Relaxed structures from a DFT study of Si substituting for Sc at the coincidence interface of Al3Sc(111) with N-terminated WC-type TaN(0001)

They can include metastable forms and reference structures, such as a clean host or a free molecule. Learned potentials proposed many of the starting structures, and made any amorphous part.

A periodic cell (Al54N48Sc17SiTa36), relaxed in r2SCAN with the first 36 atoms held:
156
Lattice="8.6688 5.0049 0 -8.6688 5.0049 0 -2.8896 1.6683 22.9648" pbc="T T T"
Ta -2.89 1.668 19.296
Ta -7.229 4.173 19.303
Ta -4.33 4.173 19.303
Ta -1.45 4.173 19.303
Ta 1.45 4.173 19.303
Ta -8.669 6.667 19.303
Ta -5.779 6.673 19.296
Ta -2.89 6.667 19.303
Ta 0 6.673 19.296
Ta 2.89 6.667 19.303
Ta -4.339 9.178 19.303
Ta -1.44 9.178 19.303
N -5.779 3.336 20.667
N -2.89 3.285 20.737
N 0 3.336 20.667
N -10.158 5.864 20.737
N -7.18 5.864 20.737
N -4.378 5.864 20.737
N -1.401 5.864 20.737
N 1.401 5.864 20.737
N 4.379 5.864 20.737
N -5.779 8.29 20.737
N -2.89 8.341 20.667
N 0 8.29 20.737
Al -4.363 2.518 21.874
Al -1.417 2.518 21.874
Al -5.779 4.972 21.874
Al 0 4.972 21.874
Al -7.252 7.523 21.874
Al -4.307 7.523 21.874
Al -1.473 7.523 21.874
Al 1.473 7.523 21.874
Al -2.89 9.977 21.874
Sc -8.669 5.004 22.115
Sc -2.89 5.004 22.115
Sc 2.89 5.004 22.115
Sc -5.779 6.671 1.322
Sc 0 6.671 1.317
Sc 5.779 6.671 1.317
Al 0.001 1.641 1.431
Al -7.245 4.183 1.431
Al -4.314 4.181 1.434
Al -1.469 4.184 1.427
Al 1.464 4.18 1.435
Al 4.313 4.182 1.431
Al -2.889 6.646 1.431
Al 2.891 6.644 1.428
Al -1.421 9.188 1.428
Al -4.323 2.497 3.762
Al -1.453 2.494 3.762
Al 1.451 2.497 3.78
Al -5.778 5.009 3.78
Sc -2.885 5.002 3.766
Al 0.003 5.016 3.763
Sc 2.891 5.006 3.766
Al 5.78 5.016 3.764
Al -4.338 7.503 3.779
Al -1.432 7.498 3.763
Al 1.436 7.502 3.761
Sc -0.002 10.006 3.766
Al -1.435 0.846 6.128
Al -2.904 3.335 6.127
Al 1.438 5.825 6.126
Al 4.344 5.825 6.126
Al -1.45 5.851 6.127
Al 0.018 8.339 6.126
Al 2.891 3.273 6.192
Sc -0.032 3.355 6.155
Al -7.167 5.869 6.195
Al -4.389 5.869 6.194
Sc 2.892 8.304 6.155
Sc -2.854 8.361 6.153
Sc -2.887 1.669 8.486
Al 0.09 1.689 8.514
Al 1.477 4.084 8.511
Al 4.303 4.083 8.511
Al -7.159 4.237 8.516
Al -4.392 4.239 8.511
Al -1.427 4.163 8.52
Al -2.978 6.693 8.512
Sc 0.003 6.674 8.487
Al 2.891 6.689 8.522
Al -1.457 9.166 8.517
Si -5.773 6.677 8.966
Sc -2.872 4.996 10.77
Sc 2.89 5.024 10.771
Sc -0.015 10.001 10.77
Al -4.288 2.48 10.909
Al -1.487 2.476 10.908
Al 1.444 2.504 10.947
Al -5.779 5.004 10.947
Al 0.003 5.058 10.909
Al 5.778 5.058 10.911
Al -4.331 7.509 10.948
Al -1.398 7.48 10.91
Al 1.401 7.485 10.907
N -0.009 3.344 12.025
N -2.878 8.349 12.024
N 2.891 8.331 12.025
N -2.89 3.3 12.11
N -10.145 5.86 12.11
N -7.188 5.86 12.086
N -4.368 5.86 12.087
N -1.412 5.86 12.11
N 1.412 5.858 12.111
N 4.369 5.858 12.109
N -5.778 8.302 12.088
N 0.002 8.305 12.111
Ta -2.889 1.669 13.521
Ta -7.226 4.173 13.499
Ta -4.331 4.173 13.499
Ta -1.448 4.173 13.501
Ta 1.448 4.173 13.499
Ta -8.668 6.671 13.498
Ta -5.779 6.674 13.515
Ta -2.889 6.67 13.499
Ta 0.001 6.674 13.521
Ta 2.89 6.67 13.5
Ta -4.337 9.178 13.499
Ta -1.441 9.178 13.501
N -5.779 3.337 14.95
N -2.89 3.342 14.958
N 0 3.337 14.95
N -10.108 5.837 14.958
N -7.227 5.838 14.956
N -4.331 5.837 14.956
N -1.45 5.837 14.958
N 1.45 5.836 14.958
N 4.33 5.836 14.958
N -5.779 8.346 14.956
N -2.889 8.342 14.95
N 0.001 8.348 14.958
Ta -2.89 1.668 16.406
Ta -7.223 4.171 16.402
Ta -4.335 4.171 16.401
Ta -1.445 4.17 16.402
Ta 1.445 4.17 16.402
Ta -8.668 6.673 16.401
Ta -5.779 6.673 16.405
Ta -2.89 6.673 16.401
Ta 0 6.673 16.407
Ta 2.89 6.673 16.402
Ta -4.334 9.175 16.401
Ta -1.445 9.176 16.402
N -5.779 3.336 17.845
N -2.89 3.34 17.85
N 0 3.336 17.845
N -10.111 5.837 17.85
N -7.226 5.838 17.85
N -4.332 5.837 17.849
N 4.332 5.837 17.85
N -5.779 8.344 17.85
N -2.89 8.341 17.845
N 0 8.345 17.85
N -1.448 5.837 17.85
N 1.448 5.837 17.85

A periodic cell (Al54N48Sc17SiTa36), relaxed in r2SCAN with the first 36 atoms held:
156
Lattice="8.6688 5.0049 0 -8.6688 5.0049 0 -2.8896 1.6683 22.9648" pbc="T T T"
Ta -2.89 1.668 19.296
Ta -7.229 4.173 19.303
Ta -4.33 4.173 19.303
Ta -1.45 4.173 19.303
Ta 1.45 4.173 19.303
Ta -8.669 6.667 19.303
Ta -5.779 6.673 19.296
Ta -2.89 6.667 19.303
Ta 0 6.673 19.296
Ta 2.89 6.667 19.303
Ta -4.339 9.178 19.303
Ta -1.44 9.178 19.303
N -5.779 3.336 20.667
N -2.89 3.285 20.737
N 0 3.336 20.667
N -10.158 5.864 20.737
N -7.18 5.864 20.737
N -4.378 5.864 20.737
N -1.401 5.864 20.737
N 1.401 5.864 20.737
N 4.379 5.864 20.737
N -5.779 8.29 20.737
N -2.89 8.341 20.667
N 0 8.29 20.737
Al -4.363 2.518 21.874
Al -1.417 2.518 21.874
Al -5.779 4.972 21.874
Al 0 4.972 21.874
Al -7.252 7.523 21.874
Al -4.307 7.523 21.874
Al -1.473 7.523 21.874
Al 1.473 7.523 21.874
Al -2.89 9.977 21.874
Sc -8.669 5.004 22.115
Sc -2.89 5.004 22.115
Sc 2.89 5.004 22.115
Sc -2.889 1.671 1.313
Sc -5.777 6.67 1.313
Sc -0.002 6.672 1.312
Al 0.003 1.638 1.424
Al -7.251 4.185 1.422
Al -4.311 4.184 1.426
Al -1.468 4.185 1.424
Al 1.471 4.184 1.424
Al 4.309 4.188 1.422
Al -2.889 6.646 1.424
Al 2.889 6.642 1.423
Al -1.421 9.192 1.425
Al 1.457 2.496 3.749
Al -4.341 7.505 3.749
Al 1.435 7.5 3.747
Al -1.451 2.496 3.75
Sc -8.668 5.004 3.766
Al -5.78 5.015 3.752
Sc -2.889 5.004 3.757
Al 0.002 5.013 3.751
Sc 2.89 5.004 3.766
Al 5.779 5.016 3.751
Al -1.437 7.505 3.75
Al 4.344 7.499 3.751
Al -2.888 3.318 6.098
Sc 0.006 3.334 6.142
Al 2.889 3.333 6.116
Al -7.22 5.842 6.114
Al -4.35 5.848 6.1
Al -1.429 5.847 6.101
Al 1.441 5.841 6.114
Al 4.34 5.839 6.114
Al 7.22 5.84 6.115
Sc -2.888 8.346 6.143
Al 0.001 8.337 6.115
Sc 2.884 8.338 6.14
Al -4.377 4.144 8.438
Al -1.405 4.15 8.448
Al -2.887 6.715 8.447
Al -0.007 1.686 8.517
Al -7.203 4.166 8.519
Al 1.426 4.165 8.517
Al 4.349 4.154 8.519
Sc 5.781 6.639 8.481
Sc -5.807 6.688 8.48
Sc 0.033 6.689 8.478
Al 2.898 6.688 8.515
Al -1.459 9.158 8.519
Si -2.904 4.994 10.196
Sc -8.668 5.005 10.794
Sc 2.891 5.006 10.795
Al 1.486 2.48 10.93
Al 5.781 5.05 10.932
Al 1.405 7.485 10.928
Al -4.227 2.55 10.953
Al -1.551 2.548 10.952
Al -5.685 5.074 10.952
Al -0.094 5.075 10.952
Al -4.348 7.391 10.951
Al -1.431 7.39 10.951
N -5.758 3.349 11.97
N -0.02 3.349 11.969
N -2.889 8.317 11.97
N -7.189 5.861 12.095
N 1.411 5.861 12.095
N 4.372 5.858 12.095
N -5.78 8.302 12.097
N 0.002 8.301 12.096
N -1.48 10.863 12.097
N -2.889 3.292 12.174
N -4.372 5.861 12.174
N -1.406 5.861 12.172
Ta -7.221 4.177 13.493
Ta -4.32 4.178 13.502
Ta -1.458 4.178 13.501
Ta 1.442 4.178 13.493
Ta -8.675 6.672 13.493
Ta -5.791 6.681 13.536
Ta -2.889 6.657 13.501
Ta 0.013 6.68 13.536
Ta 2.897 6.672 13.493
Ta 5.78 6.659 13.537
Ta -4.339 9.17 13.493
Ta -1.44 9.17 13.493
N -5.778 3.337 14.951
N -2.889 3.337 14.967
N -0.001 3.337 14.951
N -7.234 5.835 14.962
N -4.334 5.838 14.967
N -1.445 5.839 14.967
N 1.455 5.835 14.962
N 4.326 5.832 14.962
N -2.889 8.34 14.951
N -5.781 8.352 14.962
N 0.002 8.352 14.962
N -1.436 10.837 14.962
Ta -7.223 4.17 16.401
Ta -4.335 4.17 16.403
Ta -1.444 4.17 16.403
Ta 1.444 4.17 16.401
Ta -8.669 6.674 16.401
Ta -5.781 6.674 16.41
Ta -2.889 6.674 16.403
Ta 0.002 6.674 16.41
Ta 2.89 6.673 16.401
Ta 5.779 6.671 16.41
Ta -4.334 9.175 16.401
Ta -1.445 9.175 16.401
N -5.779 3.336 17.847
N 0.001 3.336 17.847
N -2.889 8.342 17.847
N -2.89 3.339 17.853
N -7.228 5.837 17.852
N -4.332 5.837 17.853
N -1.447 5.838 17.853
N 1.449 5.837 17.852
N 4.331 5.836 17.852
N -5.779 8.345 17.852
N 0.001 8.345 17.852
N -1.441 10.841 17.852

A slab (Al54N48Sc17SiTa36), relaxed in r2SCAN with the first 36 atoms held:
156
Lattice="8.6688 5.0049 0 -8.6688 5.0049 0 0 0 34.59" pbc="T T F"
Ta 0 1.662 13.432
Ta -7.229 4.173 13.432
Ta -4.33 4.173 13.432
Ta -1.45 4.173 13.432
Ta 1.45 4.173 13.432
Ta 4.33 4.173 13.432
Ta 7.229 4.173 13.432
Ta -5.779 6.672 13.426
Ta -2.89 6.667 13.432
Ta 0 6.672 13.426
Ta 2.89 6.667 13.432
Ta 5.779 6.672 13.426
N -5.779 3.336 14.796
N 0 3.336 14.796
N 5.779 3.336 14.796
N -1.489 0.859 14.867
N 1.489 0.859 14.867
N -2.89 3.285 14.867
N 2.89 3.285 14.867
N -4.378 5.864 14.867
N -1.401 5.864 14.867
N 1.401 5.864 14.867
N 4.379 5.864 14.867
N 0 8.29 14.867
Al -4.363 2.518 16.003
Al -1.417 2.518 16.003
Al 1.417 2.518 16.003
Al 4.362 2.518 16.003
Al -5.779 4.972 16.003
Al 0 4.972 16.003
Al 5.779 4.972 16.003
Al -1.473 7.523 16.003
Al 1.473 7.523 16.003
Sc 0 -0.001 16.244
Sc -2.89 5.004 16.244
Sc 2.89 5.004 16.244
N -1.449 0.842 6.5
N 1.442 0.842 6.5
N -5.783 3.344 6.499
N -2.893 3.344 6.499
N -0.004 3.344 6.499
N 2.886 3.344 6.5
N 5.776 3.344 6.499
N -4.338 5.847 6.5
N -1.448 5.847 6.5
N 1.441 5.847 6.5
N 4.331 5.847 6.499
N -0.004 8.349 6.5
Ta -2.889 1.667 7.559
Ta 0.001 1.667 7.557
Ta -4.333 4.169 7.557
Ta -1.444 4.169 7.557
Ta 1.446 4.169 7.557
Ta 4.335 4.169 7.557
Ta -5.778 6.672 7.559
Ta -2.889 6.672 7.557
Ta 0.001 6.672 7.559
Ta 2.891 6.672 7.557
Ta -1.444 9.174 7.557
Ta 1.446 9.174 7.557
N -2.889 3.334 9.134
N 0.001 3.334 9.134
N 2.891 3.334 9.135
N -7.223 5.837 9.135
N -4.333 5.837 9.135
N -1.444 5.837 9.135
N 1.446 5.837 9.135
N 4.335 5.837 9.134
N 7.225 5.837 9.135
N -2.888 8.339 9.134
N 0.001 8.339 9.135
N 2.891 8.339 9.134
Ta -2.89 1.667 10.534
Ta 0 1.668 10.534
Ta 2.89 1.667 10.535
Ta -7.224 4.17 10.534
Ta -4.334 4.17 10.534
Ta -1.445 4.17 10.534
Ta 1.445 4.17 10.534
Ta 4.335 4.17 10.534
Ta 7.224 4.17 10.534
Ta -2.889 6.673 10.534
Ta 0 6.672 10.535
Ta 2.89 6.673 10.534
N -1.442 0.832 11.996
N -5.779 3.336 11.99
N -2.889 3.338 11.996
N 0 3.336 11.99
N 2.89 3.338 11.995
N -7.226 5.837 11.996
N -4.332 5.837 11.995
N -1.447 5.837 11.996
N 1.448 5.837 11.996
N 4.332 5.837 11.995
N -2.889 8.341 11.99
N 0 8.343 11.996
Sc -5.776 3.335 18.413
Sc 0.001 3.337 18.413
Sc -2.889 8.341 18.415
Al -1.468 0.85 18.528
Al 1.472 0.85 18.53
Al -2.889 3.306 18.525
Al 2.891 3.308 18.532
Al -4.353 5.853 18.537
Al -1.418 5.856 18.526
Al 1.424 5.853 18.53
Al 4.361 5.854 18.527
Al 0.001 8.307 18.521
Sc -2.888 1.671 20.868
Al 0.002 1.68 20.857
Sc 2.892 1.67 20.89
Al -7.217 4.168 20.855
Al -4.336 4.169 20.863
Al -1.439 4.172 20.855
Al 1.444 4.172 20.862
Al 4.34 4.171 20.866
Al 7.214 4.166 20.856
Al -2.886 6.682 20.867
Sc 0 6.676 20.866
Al 2.893 6.683 20.859
Sc -0.006 0.003 23.21
Al -4.33 2.517 23.223
Al -1.436 2.51 23.217
Al 1.441 2.504 23.242
Al -5.784 5.005 23.246
Sc -2.885 5.02 23.246
Al 0.012 5.009 23.227
Sc 2.901 5.007 23.247
Al 5.78 5 23.233
Al -1.451 7.515 23.23
Al 1.454 7.517 23.217
Al 4.336 2.508 23.264
Sc -0.03 3.369 25.546
Al -1.409 0.841 25.608
Al -2.894 3.386 25.616
Sc 5.814 3.361 25.576
Al 1.477 5.821 25.618
Al 4.335 5.823 25.642
Al -1.46 5.856 25.637
Sc 2.899 8.306 25.551
Al 0.02 8.378 25.605
Al 1.449 0.844 25.667
Al 2.88 3.312 25.708
Al -4.36 5.849 25.703
Sc -2.852 1.726 27.926
Al 0.058 1.654 27.922
Al -7.208 4.247 27.926
Sc 0.062 6.703 27.92
Al 1.506 4.17 27.977
Al -4.312 4.258 27.978
Si -5.237 6.964 27.995
Al -1.447 4.242 28.072
Al 7.324 4.239 28.111
Al 4.45 4.286 28.11
Al -2.724 6.737 28.115
Al 2.934 6.66 28.091

A slab (Al54N48Sc17SiTa36), relaxed in r2SCAN with the first 36 atoms held:
156
Lattice="8.6688 5.0049 0 -8.6688 5.0049 0 0 0 34.59" pbc="T T F"
Ta 0 1.662 13.432
Ta -7.229 4.173 13.432
Ta -4.33 4.173 13.432
Ta -1.45 4.173 13.432
Ta 1.45 4.173 13.432
Ta 4.33 4.173 13.432
Ta 7.229 4.173 13.432
Ta -5.779 6.672 13.426
Ta -2.89 6.667 13.432
Ta 0 6.672 13.426
Ta 2.89 6.667 13.432
Ta 5.779 6.672 13.426
N -5.779 3.336 14.796
N 0 3.336 14.796
N 5.779 3.336 14.796
N -1.489 0.859 14.867
N 1.489 0.859 14.867
N -2.89 3.285 14.867
N 2.89 3.285 14.867
N -4.378 5.864 14.867
N -1.401 5.864 14.867
N 1.401 5.864 14.867
N 4.379 5.864 14.867
N 0 8.29 14.867
Al -4.363 2.518 16.003
Al -1.417 2.518 16.003
Al 1.417 2.518 16.003
Al 4.362 2.518 16.003
Al -5.779 4.972 16.003
Al 0 4.972 16.003
Al 5.779 4.972 16.003
Al -1.473 7.523 16.003
Al 1.473 7.523 16.003
Sc 0 -0.001 16.244
Sc -2.89 5.004 16.244
Sc 2.89 5.004 16.244
N -1.449 0.842 6.5
N 1.442 0.842 6.499
N -5.783 3.344 6.499
N -2.893 3.344 6.499
N -0.004 3.344 6.499
N 2.886 3.344 6.499
N 5.776 3.344 6.499
N -4.338 5.847 6.499
N -1.448 5.847 6.5
N 1.441 5.847 6.5
N 4.331 5.847 6.499
N -0.004 8.349 6.499
Ta -2.889 1.667 7.559
Ta 0.001 1.667 7.557
Ta -4.333 4.169 7.557
Ta -1.444 4.169 7.557
Ta 1.446 4.169 7.557
Ta 4.335 4.169 7.557
Ta -5.778 6.672 7.559
Ta -2.889 6.672 7.557
Ta 0.001 6.672 7.559
Ta 2.891 6.672 7.557
Ta -1.444 9.174 7.557
Ta 1.446 9.174 7.557
N -2.889 3.334 9.135
N 0.001 3.334 9.134
N 2.891 3.334 9.135
N -7.223 5.837 9.135
N -4.333 5.837 9.135
N -1.444 5.837 9.135
N 1.446 5.837 9.135
N 4.335 5.837 9.134
N 7.225 5.837 9.135
N -2.888 8.339 9.134
N 0.001 8.339 9.135
N 2.891 8.339 9.134
Ta -2.89 1.667 10.534
Ta 0 1.668 10.534
Ta 2.89 1.667 10.534
Ta -7.224 4.17 10.534
Ta -4.334 4.17 10.534
Ta -1.445 4.17 10.534
Ta 1.445 4.17 10.534
Ta 4.335 4.17 10.534
Ta 7.224 4.17 10.534
Ta -2.889 6.673 10.534
Ta 0 6.672 10.535
Ta 2.89 6.673 10.534
N -1.442 0.832 11.996
N -5.779 3.336 11.99
N -2.889 3.338 11.996
N 0 3.336 11.99
N 2.89 3.338 11.996
N 5.779 3.336 11.99
N -7.226 5.837 11.996
N -4.332 5.837 11.995
N -1.447 5.837 11.996
N 1.448 5.837 11.996
N 4.332 5.837 11.995
N 0 8.343 11.996
Sc 0 3.334 18.428
Sc -2.888 8.34 18.417
Sc 2.889 8.34 18.418
Al -1.467 0.848 18.533
Al 1.466 0.848 18.531
Al -2.89 3.306 18.527
Al 2.888 3.306 18.527
Al -4.358 5.853 18.524
Al -1.421 5.852 18.529
Al 1.423 5.851 18.533
Al 4.359 5.853 18.524
Al 0 8.307 18.52
Al -0.001 1.676 20.881
Al -7.218 4.172 20.86
Al -4.341 4.164 20.861
Al -1.441 4.168 20.88
Al 1.439 4.167 20.88
Al 4.336 4.164 20.859
Al 7.214 4.171 20.861
Sc -5.774 6.67 20.864
Al -2.885 6.682 20.861
Sc -0.001 6.68 20.864
Al 2.884 6.682 20.863
Sc 5.771 6.671 20.865
Al -4.329 2.517 23.235
Al 4.324 2.516 23.234
Al -5.796 5.009 23.237
Sc -2.923 5.027 23.22
Sc 2.919 5.025 23.222
Al 5.789 5.009 23.236
Al -1.452 7.498 23.233
Al 1.449 7.499 23.234
Sc -0.004 9.98 23.223
Al -1.401 2.532 23.311
Al 1.398 2.531 23.307
Al -0.001 4.949 23.315
Al -1.4 0.9 25.62
Al 1.389 0.903 25.621
Sc -5.782 3.346 25.573
Sc 5.772 3.345 25.571
Al -2.821 3.367 25.626
Al 2.812 3.366 25.624
Al -4.291 5.819 25.639
Al -1.44 5.793 25.621
Al 1.434 5.795 25.62
Al 4.284 5.817 25.642
Al -0.003 8.407 25.637
Si -0.011 3.453 25.914
Sc -5.745 6.666 27.935
Sc -0.005 6.729 27.929
Sc 5.737 6.666 27.938
Al -0.004 1.707 28.08
Al -7.243 4.215 28.055
Al -4.307 4.184 28.069
Al -1.446 4.181 28.109
Al 1.436 4.178 28.108
Al 4.299 4.181 28.065
Al 7.229 4.212 28.066
Al -2.879 6.666 28.077
Al 2.873 6.664 28.072

A slab (Al54N48Sc17SiTa36), relaxed in r2SCAN with the first 36 atoms held:
156
Lattice="8.6688 5.0049 0 -8.6688 5.0049 0 0 0 34.59" pbc="T T F"
Ta 0 1.662 13.432
Ta -7.229 4.173 13.432
Ta -4.33 4.173 13.432
Ta -1.45 4.173 13.432
Ta 1.45 4.173 13.432
Ta 4.33 4.173 13.432
Ta 7.229 4.173 13.432
Ta -5.779 6.672 13.426
Ta -2.89 6.667 13.432
Ta 0 6.672 13.426
Ta 2.89 6.667 13.432
Ta 5.779 6.672 13.426
N -5.779 3.336 14.796
N 0 3.336 14.796
N 5.779 3.336 14.796
N -1.489 0.859 14.867
N 1.489 0.859 14.867
N -2.89 3.285 14.867
N 2.89 3.285 14.867
N -4.378 5.864 14.867
N -1.401 5.864 14.867
N 1.401 5.864 14.867
N 4.379 5.864 14.867
N 0 8.29 14.867
Al -4.363 2.518 16.003
Al -1.417 2.518 16.003
Al 1.417 2.518 16.003
Al 4.362 2.518 16.003
Al -5.779 4.972 16.003
Al 0 4.972 16.003
Al 5.779 4.972 16.003
Al -1.473 7.523 16.003
Al 1.473 7.523 16.003
Sc 0 -0.001 16.244
Sc -2.89 5.004 16.244
Sc 2.89 5.004 16.244
N -1.449 0.842 6.499
N 1.441 0.842 6.499
N -5.783 3.344 6.499
N -2.893 3.344 6.499
N -0.004 3.345 6.499
N 2.886 3.344 6.499
N 5.776 3.344 6.499
N -4.338 5.847 6.499
N -1.448 5.847 6.499
N 1.441 5.847 6.499
N 4.331 5.847 6.499
N -0.004 8.349 6.499
Ta -2.889 1.667 7.559
Ta 0.001 1.667 7.558
Ta -7.223 4.169 7.558
Ta -4.334 4.169 7.557
Ta -1.444 4.17 7.558
Ta 1.446 4.17 7.558
Ta 4.335 4.169 7.557
Ta -5.778 6.672 7.559
Ta -2.889 6.672 7.558
Ta 0.001 6.672 7.559
Ta 2.891 6.672 7.558
Ta -1.444 9.175 7.557
N -2.889 3.335 9.135
N 0.001 3.334 9.134
N 2.891 3.335 9.135
N -7.223 5.837 9.135
N -4.333 5.837 9.135
N -1.444 5.837 9.135
N 1.446 5.837 9.135
N 4.335 5.837 9.135
N 7.225 5.837 9.135
N -2.889 8.339 9.134
N 0.001 8.34 9.135
N 2.891 8.339 9.134
Ta -2.89 1.668 10.535
Ta 0 1.668 10.534
Ta 2.89 1.668 10.535
Ta -7.224 4.17 10.534
Ta -4.335 4.17 10.534
Ta -1.445 4.17 10.534
Ta 1.445 4.17 10.534
Ta 4.335 4.17 10.534
Ta 7.224 4.17 10.534
Ta -2.89 6.673 10.534
Ta 0 6.673 10.535
Ta 2.89 6.673 10.534
N -1.442 0.832 11.996
N -5.779 3.336 11.99
N -2.89 3.338 11.996
N 0 3.336 11.991
N 2.89 3.338 11.996
N 5.779 3.336 11.99
N -7.226 5.837 11.996
N -4.332 5.837 11.995
N -1.447 5.837 11.996
N 1.448 5.837 11.996
N 4.332 5.837 11.996
N 0 8.343 11.996
Sc -5.778 3.335 18.414
Sc 0.001 3.336 18.413
Sc -2.888 8.34 18.413
Al -1.468 0.849 18.53
Al 1.468 0.849 18.536
Al -2.89 3.305 18.524
Al 2.89 3.307 18.532
Al -4.355 5.852 18.538
Al -1.42 5.855 18.527
Al 1.422 5.853 18.53
Al 4.36 5.854 18.527
Al 0 8.309 18.524
Sc -2.891 1.67 20.868
Al -0.001 1.677 20.865
Sc 2.889 1.67 20.897
Al -7.222 4.169 20.863
Al -4.341 4.168 20.864
Al -1.441 4.168 20.855
Al 1.439 4.169 20.863
Al 4.338 4.169 20.862
Al 7.217 4.167 20.856
Al -2.889 6.682 20.864
Sc -0.001 6.675 20.866
Al 2.889 6.685 20.858
Sc -0.003 0.005 23.238
Al -4.34 2.51 23.224
Al -1.441 2.504 23.224
Sc -2.891 5.008 23.236
Al 0.001 5.005 23.228
Sc 2.887 5.009 23.233
Al 5.775 5.004 23.228
Al -1.451 7.509 23.223
Al 1.446 7.516 23.226
Al 1.443 2.506 23.259
Al 4.333 2.507 23.259
Al -5.781 5.008 23.265
Al -1.413 0.845 25.628
Al -2.916 3.368 25.624
Sc -0.06 3.371 25.554
Sc 5.831 3.371 25.555
Al -1.483 5.849 25.624
Al 1.452 5.808 25.627
Al 4.32 5.808 25.626
Sc 2.887 8.281 25.561
Al 0.021 8.371 25.625
Al 1.458 0.851 25.714
Al 2.886 3.316 25.71
Al -4.351 5.854 25.71
Sc -2.896 1.676 27.933
Sc -0.004 6.679 27.932
Al 0.045 1.675 28.003
Al 1.459 4.126 28.002
Al 4.31 4.13 27.994
Al -7.204 4.203 28.008
Al -4.365 4.212 28.008
Si -5.791 6.613 28.01
Al -2.943 6.683 28.001
Al -1.531 4.225 28.081
Al 7.295 4.219 28.093
Al 2.883 6.595 28.105

A slab (Al54N48Sc17SiTa36), relaxed in r2SCAN with the first 36 atoms held:
156
Lattice="8.6688 5.0049 0 -8.6688 5.0049 0 0 0 34.59" pbc="T T F"
Ta 0 1.662 13.432
Ta -7.229 4.173 13.432
Ta -4.33 4.173 13.432
Ta -1.45 4.173 13.432
Ta 1.45 4.173 13.432
Ta 4.33 4.173 13.432
Ta 7.229 4.173 13.432
Ta -5.779 6.672 13.426
Ta -2.89 6.667 13.432
Ta 0 6.672 13.426
Ta 2.89 6.667 13.432
Ta 5.779 6.672 13.426
N -5.779 3.336 14.796
N 0 3.336 14.796
N 5.779 3.336 14.796
N -1.489 0.859 14.867
N 1.489 0.859 14.867
N -2.89 3.285 14.867
N 2.89 3.285 14.867
N -4.378 5.864 14.867
N -1.401 5.864 14.867
N 1.401 5.864 14.867
N 4.379 5.864 14.867
N 0 8.29 14.867
Al -4.363 2.518 16.003
Al -1.417 2.518 16.003
Al 1.417 2.518 16.003
Al 4.362 2.518 16.003
Al -5.779 4.972 16.003
Al 0 4.972 16.003
Al 5.779 4.972 16.003
Al -1.473 7.523 16.003
Al 1.473 7.523 16.003
Sc 0 -0.001 16.244
Sc -2.89 5.004 16.244
Sc 2.89 5.004 16.244
N -1.449 0.842 6.5
N 1.442 0.842 6.5
N -5.783 3.344 6.499
N -2.893 3.344 6.5
N -0.004 3.344 6.499
N 2.886 3.344 6.5
N 5.776 3.344 6.499
N -4.338 5.847 6.5
N -1.448 5.847 6.5
N 1.441 5.847 6.5
N 4.331 5.847 6.499
N -0.004 8.349 6.5
Ta -2.889 1.667 7.559
Ta 0.001 1.667 7.557
Ta -7.223 4.169 7.557
Ta -4.333 4.169 7.557
Ta -1.444 4.169 7.557
Ta 1.446 4.169 7.557
Ta 4.335 4.169 7.557
Ta -5.778 6.672 7.559
Ta -2.889 6.672 7.557
Ta 0.001 6.672 7.559
Ta 2.891 6.672 7.557
Ta -1.444 9.174 7.557
N -2.889 3.334 9.134
N 0.001 3.334 9.134
N 2.891 3.334 9.134
N -7.223 5.837 9.134
N -4.333 5.837 9.134
N -1.444 5.837 9.135
N 1.446 5.837 9.135
N 4.335 5.837 9.134
N 7.225 5.837 9.135
N -2.888 8.339 9.134
N 0.001 8.339 9.134
N 2.891 8.339 9.134
Ta -2.89 1.667 10.534
Ta 0 1.668 10.534
Ta 2.89 1.667 10.535
Ta -7.224 4.17 10.534
Ta -4.334 4.17 10.534
Ta -1.445 4.17 10.534
Ta 1.445 4.17 10.534
Ta 4.335 4.17 10.534
Ta 7.224 4.17 10.534
Ta -2.889 6.673 10.534
Ta 0 6.672 10.535
Ta 2.89 6.673 10.534
N -1.442 0.832 11.996
N -5.779 3.336 11.99
N -2.889 3.338 11.995
N 0 3.336 11.99
N 2.89 3.338 11.996
N -7.226 5.837 11.995
N -4.332 5.837 11.995
N -1.447 5.837 11.996
N 1.448 5.837 11.996
N 4.332 5.837 11.995
N -2.889 8.341 11.99
N 0 8.343 11.996
Sc 0 3.335 18.413
Sc -2.888 8.338 18.413
Sc 2.89 8.34 18.415
Al -1.466 0.847 18.531
Al 1.468 0.847 18.535
Al -2.89 3.303 18.523
Al 2.89 3.303 18.527
Al -4.355 5.85 18.538
Al -1.422 5.853 18.528
Al 1.42 5.854 18.527
Al 4.362 5.854 18.525
Al 0 8.309 18.524
Al -0.002 1.673 20.864
Sc 2.889 1.668 20.89
Al -4.34 4.166 20.866
Al -1.443 4.165 20.855
Al 1.437 4.165 20.857
Al 4.34 4.166 20.855
Al -2.889 6.678 20.864
Sc -0.001 6.673 20.866
Al 2.889 6.688 20.858
Sc 5.778 6.673 20.867
Al -1.449 9.17 20.856
Al 1.447 9.172 20.865
Al -4.344 2.509 23.227
Al -1.44 2.495 23.223
Al 1.443 2.509 23.244
Al 4.334 2.51 23.244
Sc -2.897 5 23.246
Al -0.001 4.999 23.221
Sc 2.887 5.013 23.211
Al 5.777 5 23.221
Al -1.453 7.5 23.222
Al 1.45 7.514 23.229
Sc 0.003 10.006 23.248
Al -5.781 5.008 23.267
Sc -0.044 3.352 25.547
Sc -2.853 8.358 25.547
Al -1.409 0.823 25.622
Al -2.91 3.35 25.635
Al -1.487 5.828 25.619
Al 1.457 5.81 25.611
Al 4.316 5.811 25.61
Sc 2.886 8.304 25.574
Al 0.015 8.357 25.637
Al 1.462 0.86 25.71
Al 2.886 3.332 25.67
Al -4.354 5.861 25.707
Al 1.487 4.134 27.938
Al 4.288 4.139 27.929
Sc -0.021 6.629 27.926
Sc 5.791 6.629 27.924
Al 0.051 1.625 27.985
Si -5.785 6.105 27.998
Al -2.944 6.631 27.982
Al -4.307 4.036 28.099
Al -1.5 4.162 28.075
Al 2.887 6.574 28.115
Al 1.407 9.039 28.098
Al -1.406 9.161 28.087
